Relaxed point defects in YSeS (Immm)

Each is one defect in a periodic cell, named by the atoms that it adds and removes. Nearby atoms may have rearranged, and its site needn't be the most stable one. Unless it was free, the lattice is the bulk crystal's, which may come from another functional.

One Y vacancy (S16Se16Y15, charge -3), relaxed in r2SCAN:
47
Lattice="-8.071 5.4311 0 8.071 5.4311 0 0 0 -13.1299" pbc="T T T"
Se 0.377 6.989 -13.127
Y -1.969 2.641 -10.98
Y 2.001 2.664 -10.974
Y -1.995 8.197 -10.974
Y 1.975 8.221 -10.982
S -6.049 5.443 -10.429
S -2.116 5.418 -10.393
S 2.12 5.443 -10.394
S 6.052 5.418 -10.43
S -4.034 2.715 -9.289
S 0.023 2.784 -9.315
S -4.033 8.146 -9.263
S -0.017 8.078 -9.316
Y 0.003 5.432 -8.78
Y -4.178 5.432 -8.652
Y 4.182 5.429 -8.653
Se -1.595 4.27 -6.629
Se 2.339 4.348 -6.564
Se -2.344 6.513 -6.556
Se 1.594 6.595 -6.622
Se -5.722 4.217 -6.492
Se 6.173 4.34 -6.473
Se -6.179 6.523 -6.473
Se 5.719 6.646 -6.489
Y -0.005 5.432 -4.551
Y 8.067 5.433 -4.629
Y -4.107 5.447 -4.532
Y 4.096 5.417 -4.535
S -0.004 2.719 -3.833
S 4.03 2.717 -3.799
S -0.007 8.147 -3.834
S 4.03 8.147 -3.804
S -6.113 5.427 -2.755
S -2.026 5.436 -2.784
S 2.017 5.428 -2.785
S 6.103 5.438 -2.757
Y -2.024 2.726 -2.075
Y 2.006 2.714 -2.084
Y 2.011 8.138 -2.076
Y -2.018 8.15 -2.085
Se 0.327 1.609 -0.003
Se -4.407 3.845 -0.031
Se 3.647 3.837 -0.011
Se -0.378 3.873 -0.004
Se -3.647 7.024 -0.004
Se 4.406 7.018 -0.02
Se -0.33 9.253 -0.009

One Se vacancy (S16Se15Y16, charge +2), loosely relaxed in r2SCAN:
47
Lattice="-8.071 5.4311 0 8.071 5.4311 0 0 0 -13.1299" pbc="T T T"
Y -1.964 2.736 -10.96
Y 1.965 2.747 -10.96
Y -1.986 8.174 -10.979
Y 1.988 8.171 -10.983
S -1.987 5.416 -10.374
S -6.083 5.497 -10.374
S 2.014 5.453 -10.42
S 6.06 5.464 -10.421
S -4.047 2.745 -9.299
S 4.05 2.739 -9.298
S 0.002 8.173 -9.253
S -0.001 2.742 -9.204
Y -0.011 0.027 -8.596
Y -4.035 5.458 -8.629
Y 0.014 5.457 -8.596
Y 4.037 5.456 -8.637
Se -1.719 1.163 -6.567
Se -6.376 4.308 -6.567
Se -2.358 4.323 -6.567
Se 1.723 4.321 -6.567
Se 5.696 4.312 -6.567
Se -5.719 6.59 -6.566
Se -1.694 6.604 -6.566
Se 2.376 6.604 -6.567
Y -0.011 0.027 -4.538
Y -4.035 5.458 -4.504
Y 0.014 5.457 -4.538
Y 4.037 5.456 -4.497
S -0.001 2.742 -3.931
S 0.002 8.173 -3.881
S -4.046 2.744 -3.836
S 4.05 2.739 -3.837
S -1.987 5.417 -2.76
S -6.083 5.496 -2.76
S 2.015 5.452 -2.714
S 6.06 5.464 -2.713
Y -1.964 2.736 -2.175
Y 1.965 2.747 -2.174
Y -1.986 8.174 -2.155
Y 1.989 8.17 -2.151
Se 0 2.744 -0.002
Se 3.89 3.578 -0.002
Se -4.686 4.118 -0.002
Se -3.383 6.801 -0.002
Se -0.012 6.989 -0.002
Se 4.189 7.341 -0.002
Se 0.011 9.355 -0.002

One Se vacancy (S16Se15Y16, charge -2), loosely relaxed in r2SCAN:
47
Lattice="-8.071 5.4311 0 8.071 5.4311 0 0 0 -13.1299" pbc="T T T"
Y -2.123 2.718 -11.199
Y 2.142 2.716 -11.201
Y -2.079 8.15 -11.234
Y 2.099 8.144 -11.238
S -6.031 5.445 -10.446
S -2.024 5.419 -10.445
S 2.034 5.414 -10.442
S 6.053 5.449 -10.443
S 0.009 8.147 -9.464
S 0.009 2.716 -9.426
S -3.988 8.15 -9.344
S 4.005 8.145 -9.347
Y 0.013 0.011 -8.74
Y -4.029 5.43 -8.698
Y 0.004 5.421 -8.739
Y 4.043 5.433 -8.702
Se 1.654 1.13 -6.57
Se -5.689 4.303 -6.572
Se -1.634 4.303 -6.563
Se 2.393 4.299 -6.572
Se -2.364 6.562 -6.579
Se 1.633 6.55 -6.57
Se 5.698 6.565 -6.578
Se -1.619 9.745 -6.563
Y -4.022 5.43 -4.45
Y -8.052 5.442 -4.396
Y 0.01 5.421 -4.397
Y 4.05 5.432 -4.445
S -3.985 8.149 -3.798
S 4.008 8.144 -3.797
S 0.012 2.716 -3.714
S 0.012 8.147 -3.676
S -6.022 5.444 -2.696
S -2.022 5.419 -2.697
S 2.043 5.414 -2.7
S 6.055 5.449 -2.698
Y -2.123 2.718 -1.943
Y 2.146 2.715 -1.941
Y -2.079 8.15 -1.907
Y 2.103 8.143 -1.903
Se 0 2.724 -0.006
Se -4.014 4.087 -0.006
Se 4.05 4.088 -0.005
Se -4.032 6.777 -0.005
Se 4.049 6.774 -0.005
Se 0.015 6.945 -0.006
Se -0.002 9.347 -0.006

One Se vacancy (S16Se15Y16, charge -4), loosely relaxed in r2SCAN:
47
Lattice="-8.071 5.4311 0 8.071 5.4311 0 0 0 -13.1299" pbc="T T T"
Y -2.142 2.734 -11.17
Y -2.107 8.17 -11.214
Y 2.097 8.176 -11.16
Y 2.131 2.749 -11.116
S -2.023 5.44 -10.412
S 6.045 5.47 -10.406
S 2.034 5.446 -10.271
S -6.039 5.473 -10.274
S -0.018 2.739 -9.401
S -0.021 8.168 -9.448
S -4.055 2.746 -9.306
S -3.976 8.176 -9.31
Y -0.1 5.46 -8.563
Y 7.97 5.481 -8.562
Y -3.914 5.446 -8.524
Y 4.153 5.443 -8.519
Se -1.966 1.398 -6.567
Se -2.072 4.084 -6.567
Se 6.018 4.088 -6.567
Se -6.329 4.318 -6.566
Se 1.751 4.305 -6.566
Se -5.775 6.611 -6.568
Se 2.274 6.605 -6.568
Se -1.935 6.827 -6.567
Y -3.916 5.446 -4.61
Y 4.152 5.443 -4.615
Y -0.101 5.46 -4.57
Y 7.969 5.481 -4.571
S -4.056 2.746 -3.828
S -3.977 8.176 -3.824
S -0.019 2.738 -3.733
S -0.021 8.168 -3.686
S 2.034 5.446 -2.863
S -6.04 5.473 -2.86
S -2.024 5.44 -2.722
S 6.044 5.469 -2.728
Y -2.143 2.734 -1.964
Y 2.131 2.748 -2.018
Y 2.097 8.176 -1.974
Y -2.108 8.17 -1.92
Se 0.002 2.743 -0.002
Se -4.055 4.113 -0.002
Se 3.998 4.112 -0.002
Se -4.06 6.799 -0.002
Se 4.036 6.8 -0.002
Se 0.053 6.982 -0.002
Se -0.027 9.368 -0.002

One Se vacancy (S16Se15Y16, charge +1, atomic moments summing to 0.7 μB), relaxed in r2SCAN:
47
Lattice="-8.071 5.4311 0 8.071 5.4311 0 0 0 -13.1299" pbc="T T T"
Y -2.009 8.173 -11.057
Y 2.009 8.173 -11.063
Y -2.026 2.739 -11.02
Y 2.023 2.744 -11.027
S -2.009 5.443 -10.371
S 2.013 5.443 -10.354
S -6.062 5.474 -10.357
S 6.06 5.472 -10.367
S -4.062 2.743 -9.311
S -0.004 2.742 -9.291
S 4.063 2.742 -9.304
S 0 8.173 -9.316
Y -0.005 0.034 -8.586
Y 0 5.45 -8.587
Y -4.031 5.455 -8.593
Y 4.041 5.461 -8.588
Se -6.028 4.297 -6.568
Se -1.994 4.289 -6.569
Se 2.041 4.287 -6.568
Se 6.067 4.293 -6.569
Se -6.076 6.627 -6.565
Se -2.042 6.62 -6.565
Se 2.004 6.618 -6.565
Se 6.033 6.626 -6.565
Y -0.006 0.034 -4.548
Y -0.001 5.45 -4.547
Y -4.031 5.455 -4.541
Y 4.04 5.461 -4.546
S -4.062 2.743 -3.824
S -0.004 2.742 -3.843
S 4.063 2.742 -3.829
S 0 8.173 -3.817
S -2.01 5.443 -2.762
S 2.012 5.443 -2.78
S -6.062 5.474 -2.777
S 6.059 5.472 -2.767
Y -2.026 2.74 -2.114
Y 2.023 2.744 -2.107
Y -2.008 8.173 -2.076
Y 2.01 8.173 -2.071
Se 0.003 2.742 -0.002
Se -4.129 3.906 -0.004
Se 4.131 3.894 -0.003
Se -3.917 7.008 0
Se -0.02 6.976 -0.002
Se 3.959 7.019 -0.001
Se 0.015 9.368 -0.002

One Se vacancy (S16Se15Y16, charge -1, atomic moments summing to 0.6 μB), relaxed in r2SCAN:
47
Lattice="-8.071 5.4311 0 8.071 5.4311 0 0 0 -13.1299" pbc="T T T"
Y 2.053 8.144 -11.189
Y -2.034 8.151 -11.19
Y -2.077 2.717 -11.14
Y 2.097 2.715 -11.133
S -6.038 5.441 -10.432
S -2.016 5.422 -10.429
S 2.026 5.416 -10.431
S 6.061 5.448 -10.428
S 0.01 2.717 -9.376
S 0.011 8.147 -9.415
S -3.981 8.148 -9.343
S 4 8.145 -9.344
Y 0.013 0.008 -8.703
Y -4.028 5.432 -8.676
Y 0.004 5.425 -8.705
Y 4.041 5.43 -8.684
Se 1.662 1.137 -6.572
Se -5.686 4.302 -6.569
Se -1.643 4.296 -6.568
Se 2.392 4.299 -6.569
Se -2.361 6.564 -6.573
Se 1.643 6.557 -6.572
Se 5.702 6.561 -6.573
Se -1.624 9.734 -6.568
Y -4.023 5.432 -4.466
Y 4.046 5.43 -4.458
Y -8.054 5.44 -4.438
Y 0.009 5.425 -4.436
S 0.012 2.717 -3.765
S -3.979 8.148 -3.798
S 4.002 8.145 -3.798
S 0.013 8.148 -3.726
S -6.034 5.441 -2.71
S -2.013 5.422 -2.712
S 2.03 5.417 -2.71
S 6.064 5.448 -2.713
Y -2.075 2.717 -2.002
Y 2.099 2.715 -2.008
Y 2.054 8.144 -1.952
Y -2.033 8.152 -1.951
Se 0.009 2.713 -0.006
Se -4.018 3.979 -0.006
Se 4.01 3.981 -0.006
Se -4.032 6.884 -0.006
Se 0.027 6.944 -0.006
Se 4.072 6.885 -0.006
Se -0.004 9.352 -0.006

One S vacancy (S15Se16Y16, charge +2), loosely relaxed in r2SCAN:
47
Lattice="-8.071 5.4311 0 8.071 5.4311 0 0 0 -13.1299" pbc="T T T"
Se -4.493 3.974 -13.085
Se -3.725 7.015 -13.091
Se 4.307 7.142 -13.082
Se -0.308 3.744 -13.048
Se -0.308 9.295 -13.038
Y 2.019 2.936 -11.227
Y 1.966 7.963 -11.219
Y -2.102 2.775 -10.977
Y -2.065 8.152 -11.035
S 1.961 5.445 -10.448
S 5.836 5.458 -10.435
S -2.027 5.468 -10.301
S 0.063 2.631 -9.385
S 3.885 2.617 -9.361
S 0.079 8.291 -9.363
S -4.227 2.857 -9.339
Y 0.008 5.433 -8.609
Y 3.892 5.421 -8.601
Y 7.704 5.434 -8.619
Y -3.917 5.429 -8.396
Se -6.354 6.422 -6.994
Se 5.677 6.595 -6.688
Se -1.658 4.267 -6.597
Se 1.749 6.594 -6.642
Se 2.269 4.27 -6.522
Se 6.268 4.294 -6.508
Se -2.229 6.57 -6.463
Se -5.607 4.253 -6.299
Y -7.975 5.413 -4.525
Y 0.068 5.425 -4.498
Y 4.068 5.424 -4.483
Y -3.919 5.435 -4.336
S 0.05 2.681 -3.882
S -3.978 2.699 -3.807
S -3.975 8.136 -3.83
S 0.021 8.144 -3.84
S 6.126 5.424 -2.782
S -6.027 5.434 -2.73
S -1.887 5.392 -2.667
S 2.058 5.429 -2.745
Y -1.941 2.671 -2.109
Y 2.059 2.705 -2.122
Y -1.97 8.153 -2.053
Y 2.035 8.152 -2.104
Se 3.815 3.891 -0.133
Se 0.219 6.99 -0.139
Se 0.454 1.489 -0.007

One S vacancy (S15Se16Y16, charge +4), relaxed in r2SCAN:
47
Lattice="-8.071 5.4311 0 8.071 5.4311 0 0 0 -13.1299" pbc="T T T"
Se -3.761 6.919 -13.122
Se 4.175 7.556 -13.123
Se -0.311 9.397 -13.069
Se 0.927 1.166 -12.965
Se -4.947 4.246 -12.986
Y 2.092 2.939 -11.063
Y 1.877 7.973 -11.084
Y -2.072 8.152 -11.031
Y -2.106 2.793 -10.871
S 5.808 5.511 -10.489
S 1.944 5.454 -10.448
S -2.012 5.448 -10.322
S 0.081 2.649 -9.34
S -4.259 2.867 -9.308
S -4.103 8.07 -9.286
S 0 8.293 -9.3
Y -0.003 5.436 -8.551
Y 3.89 5.453 -8.567
Y 7.651 5.45 -8.638
Y -3.895 5.434 -8.381
Se -6.358 6.363 -7.067
Se 5.682 6.643 -6.691
Se -1.662 4.239 -6.551
Se 6.162 4.322 -6.556
Se 1.796 6.612 -6.623
Se 2.215 4.268 -6.529
Se -2.14 6.56 -6.476
Se -5.571 4.241 -6.307
Y -7.98 5.395 -4.599
Y 0.109 5.415 -4.498
Y 4.039 5.423 -4.516
Y -3.872 5.444 -4.383
S 0.116 2.662 -3.949
S -3.971 8.134 -3.868
S 0.015 8.139 -3.877
S 4.027 8.139 -3.884
S -6.021 5.429 -2.844
S 6.117 5.433 -2.806
S 2.073 5.422 -2.688
S -1.873 5.365 -2.637
Y -1.947 2.66 -2.314
Y 2.086 2.671 -2.164
Y 2.012 8.168 -2.153
Y -1.972 8.165 -2.129
Se -0.052 7.044 -0.061
Se -0.108 3.292 -0.003
Se 4.067 3.841 -0.046

One S vacancy (S15Se16Y16, charge -2), relaxed in r2SCAN:
47
Lattice="-8.071 5.4311 0 8.071 5.4311 0 0 0 -13.1299" pbc="T T T"
Se -0.377 3.755 -12.982
Se -3.688 7.051 -13.032
Se 4.395 7.126 -12.999
Se -0.352 9.241 -13.013
Y 2.032 2.98 -11.197
Y 1.987 7.881 -11.19
Y -2.026 8.142 -10.89
Y -2.025 2.712 -10.81
S 2.015 5.429 -10.285
S -1.945 5.436 -10.198
S 5.972 5.421 -10.2
S 0.183 2.524 -9.366
S -4.227 2.898 -9.36
S -4.2 8.007 -9.369
S 0.148 8.277 -9.362
Y 0.057 5.439 -8.324
Y 3.973 5.423 -8.324
Y -3.883 5.441 -8.232
Y 7.913 5.417 -8.234
Se 2.022 1.361 -6.602
Se -1.977 4.049 -6.583
Se 2.012 4.046 -6.573
Se 6.011 4.05 -6.581
Se -1.978 6.81 -6.58
Se 2.023 6.815 -6.571
Se 6.013 6.811 -6.584
Se 2.012 9.499 -6.601
Y 0.005 0.006 -4.693
Y -4.031 5.423 -4.692
Y 0.004 5.437 -4.708
Y 4.04 5.426 -4.709
S -4.004 2.709 -3.861
S -0.016 2.723 -3.868
S -3.976 8.132 -3.882
S -0.042 8.161 -3.878
S -6.05 5.432 -2.871
S 2.022 5.432 -2.867
S -2.017 5.419 -2.841
S 6.062 5.443 -2.841
Y -2.004 2.715 -2.151
Y 2.056 2.717 -2.247
Y 2 8.149 -2.239
Y -2.01 8.148 -2.114
Se 3.777 3.903 -0.195
Se 0.261 6.963 -0.202
Se 0.489 1.549 -0.08
Se -4.547 3.902 -0.05

One S vacancy (S15Se16Y16, charge +3, atomic moments summing to 0.7 μB), loosely relaxed in r2SCAN:
47
Lattice="-8.071 5.4311 0 8.071 5.4311 0 0 0 -13.1299" pbc="T T T"
Se -0.213 3.468 -13.107
Se 0.73 1.291 -13.037
Se -4.731 4.139 -12.999
Se -0.308 9.342 -13.048
Y 2.044 2.939 -11.127
Y 1.891 7.972 -11.141
Y -2.089 8.153 -11.056
Y -2.132 2.8 -10.91
S 5.797 5.49 -10.48
S 1.928 5.453 -10.442
S -2.027 5.464 -10.312
S 0.049 2.646 -9.354
S -4.147 8.063 -9.319
S 0.007 8.304 -9.324
S 3.803 8.302 -9.315
Y -0.016 5.439 -8.569
Y 3.868 5.437 -8.59
Y 7.642 5.46 -8.642
Y -3.902 5.43 -8.378
Se -6.361 6.362 -7.083
Se 5.645 6.637 -6.721
Se 1.772 6.605 -6.627
Se -1.654 4.254 -6.545
Se 2.225 4.264 -6.523
Se 6.209 4.33 -6.522
Se -2.175 6.575 -6.488
Se -5.582 4.254 -6.28
Y -7.942 5.395 -4.56
Y 0.108 5.419 -4.495
Y 4.059 5.415 -4.515
Y -3.864 5.444 -4.356
S 0.117 2.66 -3.92
S 0.037 8.141 -3.856
S 4.053 8.132 -3.858
S -3.961 8.133 -3.835
S -5.998 5.426 -2.779
S 6.133 5.431 -2.802
S 2.083 5.419 -2.716
S -1.857 5.372 -2.644
Y -1.933 2.658 -2.257
Y 2.088 2.686 -2.112
Y -1.948 8.164 -2.083
Y 2.038 8.157 -2.107
Se 3.914 3.855 -0.069
Se 0.132 7.017 -0.11
Se -3.706 6.961 -0.012
Se 4.21 7.365 -0.006

One S vacancy (S15Se16Y16, charge -1, atomic moments summing to 0.6 μB), loosely relaxed in r2SCAN:
47
Lattice="-8.071 5.4311 0 8.071 5.4311 0 0 0 -13.1299" pbc="T T T"
Se -0.362 3.779 -12.989
Se -3.719 7.038 -13.03
Se 4.382 7.101 -13.004
Se -0.323 9.253 -13.012
Y 2.036 2.981 -11.193
Y 1.988 7.882 -11.186
Y -2.024 8.142 -10.921
Y -2.023 2.712 -10.843
S 2.016 5.43 -10.278
S -1.952 5.436 -10.245
S 5.981 5.42 -10.246
S 0.169 2.542 -9.356
S -4.211 2.883 -9.351
S -4.186 8.024 -9.36
S 0.138 8.262 -9.355
Y 0.006 5.441 -8.376
Y 4.026 5.422 -8.377
Y -3.823 5.437 -8.273
Y 7.855 5.421 -8.273
Se -1.96 4.045 -6.582
Se 6.004 4.04 -6.577
Se -6.053 4.169 -6.611
Se 2.021 4.152 -6.578
Se -6.053 6.689 -6.612
Se 2.016 6.707 -6.576
Se -1.972 6.819 -6.577
Se 5.996 6.814 -6.581
Y -3.975 5.426 -4.656
Y -0.038 5.435 -4.662
Y 4.08 5.429 -4.661
Y 8.019 5.434 -4.657
S -4 2.716 -3.859
S -0.023 2.717 -3.864
S -3.976 8.135 -3.874
S -0.047 8.159 -3.872
S -6.05 5.432 -2.899
S 2.021 5.432 -2.862
S -2.016 5.419 -2.797
S 6.06 5.444 -2.798
Y 2.049 2.718 -2.244
Y 2.001 8.147 -2.238
Y -2.007 2.715 -2.119
Y -2.011 8.149 -2.08
Se 3.779 3.888 -0.194
Se 0.26 6.977 -0.2
Se 0.489 1.563 -0.078
Se -4.549 3.885 -0.053

One interstitial Y atom (S16Se16Y17, charge +3), loosely relaxed in r2SCAN:
49
Lattice="-8.071 5.4311 0 8.071 5.4311 0 0 0 -13.1299" pbc="T T T"
Se -0.101 1.476 -13.095
Se 0.21 3.839 -13.114
Y -1.825 5.79 -13.117
Se 0.774 7.02 -13.1
Se -4.456 6.998 -13.016
Se 4.287 6.97 -13.007
Y -1.963 2.63 -11.025
Y 1.98 2.762 -10.974
Y 2.158 8.178 -10.878
Y -2.123 8.315 -10.542
S -2.005 5.511 -10.426
S -6.051 5.438 -10.35
S 2.062 5.464 -10.302
S 6.055 5.472 -10.263
S -0.016 2.765 -9.252
S -3.907 2.767 -9.222
S 0.086 8.187 -9.202
S 3.85 2.751 -9.087
Y 0.044 5.467 -8.565
Y 0.039 0.057 -8.545
Y -4.075 5.449 -8.546
Y 4.019 5.514 -8.502
Se -2.328 4.326 -6.551
Se -5.789 6.596 -6.55
Se 2.248 6.666 -6.558
Se -1.71 1.194 -6.548
Se -6.321 4.295 -6.545
Se 5.789 4.327 -6.546
Se 1.734 4.355 -6.543
Se -1.699 6.614 -6.543
Y -4.082 5.443 -4.554
Y 4.007 5.526 -4.6
Y 0.04 0.075 -4.544
Y 0.036 5.466 -4.517
S 3.817 2.746 -4.042
S 0.073 8.198 -3.908
S -3.917 2.765 -3.85
S -0.034 2.776 -3.803
S 2.053 5.473 -2.799
S 6.047 5.486 -2.841
S -6.051 5.441 -2.74
S -2.026 5.525 -2.663
Y -2.165 8.327 -2.588
Y 2.116 8.177 -2.229
Y 1.999 2.729 -2.101
Y -1.988 2.608 -2.032
Se 4.012 3.87 -0.207
Se -4.08 3.86 -0.019
Se -1.096 8.562 -0.014

One interstitial Y atom (S16Se16Y17, charge +2, atomic moments summing to 0.6 μB), loosely relaxed in r2SCAN:
49
Lattice="-8.071 5.4311 0 8.071 5.4311 0 0 0 -13.1299" pbc="T T T"
Se -0.079 1.468 -13.116
Se 0.181 3.832 -13.114
Se -4.002 3.913 -13.113
Se 3.967 4.039 -13.121
Y -1.868 5.78 -13.115
Se 4.259 6.802 -13.107
Se -4.367 6.97 -13.12
Se 0.739 6.998 -13.112
Se -1.09 8.599 -13.108
Y -2.031 2.597 -11.113
Y 2.036 2.754 -11.058
Y 2.198 8.169 -10.941
Y -2.184 8.329 -10.562
S -6.034 5.437 -10.379
S -2.022 5.523 -10.428
S 2.063 5.467 -10.307
S 6.047 5.481 -10.254
S -0.022 2.768 -9.353
S 0.082 8.192 -9.272
S -3.905 2.762 -9.233
S 3.819 2.75 -9.076
Y 0.05 0.068 -8.584
Y -4.078 5.442 -8.561
Y 0.034 5.463 -8.603
Y 4.012 5.519 -8.509
Se -2.338 4.329 -6.553
Se -5.779 6.586 -6.551
Se 2.254 6.672 -6.551
Se -1.677 1.188 -6.549
Se -6.35 4.292 -6.546
Se 5.775 4.33 -6.549
Se 1.713 4.365 -6.545
Se -1.684 6.614 -6.545
Y 4.012 5.521 -4.592
Y 0.047 0.065 -4.508
Y -4.076 5.444 -4.541
Y 0.032 5.468 -4.489
S 3.819 2.752 -4.024
S -3.909 2.765 -3.864
S 0.07 8.195 -3.813
S -0.025 2.769 -3.747
S 2.064 5.469 -2.794
S 6.043 5.483 -2.841
S -6.032 5.439 -2.722
S -2.025 5.522 -2.669
Y -2.2 8.331 -2.516
Y 2.193 8.171 -2.155
Y -2.035 2.6 -1.986
Y 2.031 2.755 -2.045

One interstitial Se atom (S16Se17Y16, charge +2), loosely relaxed in r2SCAN:
49
Lattice="-8.071 5.4311 0 8.071 5.4311 0 0 0 -13.1299" pbc="T T T"
Se -4.158 3.844 -13.06
Se -0.19 3.978 -13.071
Se 0.406 6.595 -13.118
Se 3.685 3.727 -13.028
Y 1.922 8.064 -11.069
Y 1.837 2.831 -10.957
Y -2.207 2.855 -10.969
Y -2.139 8.189 -10.997
S -6.205 5.505 -10.535
S 5.842 5.481 -10.448
S -2.145 5.506 -10.287
S 1.912 5.454 -10.294
S -0.171 2.777 -9.253
S 3.906 2.761 -9.291
S -0.065 8.199 -9.314
S 3.873 8.226 -9.24
Y 7.838 5.454 -8.764
Y -4.229 5.49 -8.607
Y 3.916 5.465 -8.575
Y -0.124 5.491 -8.546
Se 1.593 1.147 -6.902
Se -2.426 6.63 -6.649
Se 1.764 6.641 -6.629
Se 5.751 6.616 -6.644
Se 2.243 4.306 -6.495
Se 6.326 4.307 -6.547
Se -1.736 4.367 -6.399
Se -5.743 4.447 -6.121
Y 0.006 0.065 -4.595
Y 4.1 5.484 -4.572
Y 0.129 5.485 -4.531
Y -3.807 5.53 -4.402
S 0.049 2.728 -3.843
S 4.044 2.749 -3.833
S -4.059 2.797 -3.81
S 0.145 8.187 -3.841
S 2.128 5.433 -2.778
S 6.098 5.485 -2.804
S -1.832 5.507 -2.715
S -6.101 5.456 -2.555
Y -1.904 8.259 -2.187
Y -2.015 2.833 -2.13
Y 2.046 2.866 -2.113
Y 2.062 7.982 -1.973
Se -6.457 5.838 -0.233
Se -3.371 7.015 -0.127
Se 4.363 6.966 -0.073
Se -0.438 1.497 -0.029
Se 0.064 8.974 -0.022

One interstitial Se atom (S16Se17Y16, charge -2), loosely relaxed in r2SCAN:
49
Lattice="-8.071 5.4311 0 8.071 5.4311 0 0 0 -13.1299" pbc="T T T"
Y -2.117 2.688 -11.163
Y 2.107 2.781 -11.136
Y 2.147 8.208 -11.091
Y -2.025 8.244 -11.013
S 2.042 5.46 -10.374
S 6.057 5.478 -10.354
S -6.039 5.463 -10.325
S -2.038 5.434 -10.23
S 0 2.741 -9.4
S -4.01 2.735 -9.252
S 4.026 2.752 -9.268
S 0.054 8.185 -9.33
Y 0.017 5.439 -8.654
Y 0.013 0.051 -8.65
Y -4.039 5.462 -8.59
Y 4.036 5.465 -8.631
Se 1.666 1.194 -6.565
Se -5.765 4.329 -6.57
Se -1.648 4.322 -6.569
Se 2.383 4.302 -6.57
Se 6.427 4.33 -6.573
Se -2.318 6.604 -6.565
Se 1.675 6.577 -6.563
Se 5.708 6.605 -6.563
Y 0.005 0.05 -4.487
Y 0.009 5.438 -4.478
Y -4.046 5.462 -4.545
Y 4.027 5.465 -4.504
S -4.014 2.735 -3.883
S 4.022 2.753 -3.867
S 0.05 8.185 -3.804
S -0.004 2.741 -3.734
S -2.045 5.433 -2.904
S -6.047 5.463 -2.811
S 2.036 5.459 -2.759
S 6.051 5.477 -2.781
Y -2.03 8.244 -2.122
Y -2.121 2.687 -1.971
Y 2.104 2.781 -1.999
Y 2.143 8.208 -2.043
Se 0.249 1.65 -0.002
Se -4.211 3.922 -0.003
Se -0.514 3.975 -0.004
Se 3.966 3.988 -0.003
Se -2.165 6.491 -0.002
Se -4.536 6.568 -0.004
Se 4.22 6.71 -0.002
Se 0.59 7.091 0
Se -0.113 9.356 -0.003

One interstitial Se atom (S16Se17Y16, charge +1, atomic moments summing to 0.6 μB), loosely relaxed in r2SCAN:
49
Lattice="-8.071 5.4311 0 8.071 5.4311 0 0 0 -13.1299" pbc="T T T"
Se -4.263 3.781 -13.063
Se -0.146 3.847 -13.095
Se 3.848 3.751 -13.076
Se 0.403 6.596 -13.094
Se -0.118 9.05 -13.102
Y 1.893 8.102 -11.083
Y -2.139 2.829 -11.032
Y 1.877 2.846 -11.044
Y -2.089 8.184 -11.014
S -6.173 5.518 -10.509
S 5.86 5.48 -10.405
S -2.122 5.49 -10.303
S 1.919 5.458 -10.306
S -0.114 2.772 -9.293
S 3.916 2.765 -9.325
S -0.057 8.198 -9.276
S 3.901 8.229 -9.29
Y 7.876 5.464 -8.753
Y -4.209 5.487 -8.625
Y -0.111 5.474 -8.559
Y 3.924 5.474 -8.582
Se 1.615 1.148 -6.889
Se 5.752 6.642 -6.657
Se 6.315 4.335 -6.553
Se -2.411 6.621 -6.635
Se 1.764 6.652 -6.628
Se 2.22 4.319 -6.504
Se -1.738 4.36 -6.396
Se -5.741 4.441 -6.11
Y 0.002 0.082 -4.591
Y 4.083 5.52 -4.58
Y 0.097 5.511 -4.522
Y -3.826 5.536 -4.37
S 0.044 2.744 -3.846
S -4.06 2.804 -3.752
S 4.028 2.768 -3.817
S 0.096 8.21 -3.833
S 6.076 5.488 -2.854
S 2.104 5.484 -2.785
S -1.84 5.495 -2.688
S -6.087 5.472 -2.578
Y -1.976 2.785 -2.066
Y 2.017 2.929 -2.089
Y -1.943 8.262 -2.13
Y 1.99 8.03 -1.939
Se -6.342 6.069 -0.293
Se -3.381 6.96 -0.078
Se -0.557 1.108 -0.045
Se 4.35 6.918 -0.05

One interstitial Se atom (S16Se17Y16, charge -1, atomic moments summing to 0.6 μB), loosely relaxed in r2SCAN:
49
Lattice="-8.071 5.4311 0 8.071 5.4311 0 0 0 -13.1299" pbc="T T T"
Y -2.075 2.714 -11.101
Y 2.032 2.783 -11.065
Y -2.042 8.215 -10.969
Y 2.081 8.25 -11.028
S -6.057 5.479 -10.284
S 2.026 5.472 -10.321
S 6.044 5.466 -10.325
S -2.049 5.449 -10.186
S -4.022 2.746 -9.256
S -0.014 2.751 -9.333
S 3.998 2.753 -9.259
S 0.021 8.186 -9.295
Y -0.013 0.052 -8.585
Y 0.005 5.449 -8.573
Y 4.026 5.468 -8.57
Y -4.055 5.468 -8.526
Se -6.135 4.305 -6.567
Se -2.035 4.301 -6.566
Se 2.018 4.293 -6.567
Se 6.019 4.3 -6.567
Se -6.085 6.639 -6.567
Se -1.995 6.631 -6.566
Se 2.049 6.627 -6.568
Se 6.086 6.631 -6.567
Y -0.013 0.053 -4.551
Y 0.006 5.448 -4.562
Y -4.053 5.469 -4.609
Y 4.027 5.467 -4.564
S -4.02 2.746 -3.879
S 4.001 2.753 -3.874
S -0.011 2.751 -3.8
S 0.023 8.186 -3.842
S -2.047 5.448 -2.948
S -6.055 5.48 -2.851
S 2.028 5.471 -2.815
S 6.046 5.466 -2.809
Y -2.037 8.213 -2.166
Y 2.035 2.782 -2.069
Y 2.082 8.252 -2.109
Y -2.073 2.714 -2.032
Se 0.3 1.597 -0.002
Se -4.141 3.825 -0.004
Se -0.455 3.916 -0.001
Se 3.868 3.87 -0.002
Se -2.002 6.457 -0.002
Se -4.429 6.687 0.001
Se 4.386 6.768 -0.002
Se 0.7 7.06 -0.007
Se -0.081 9.308 -0.002
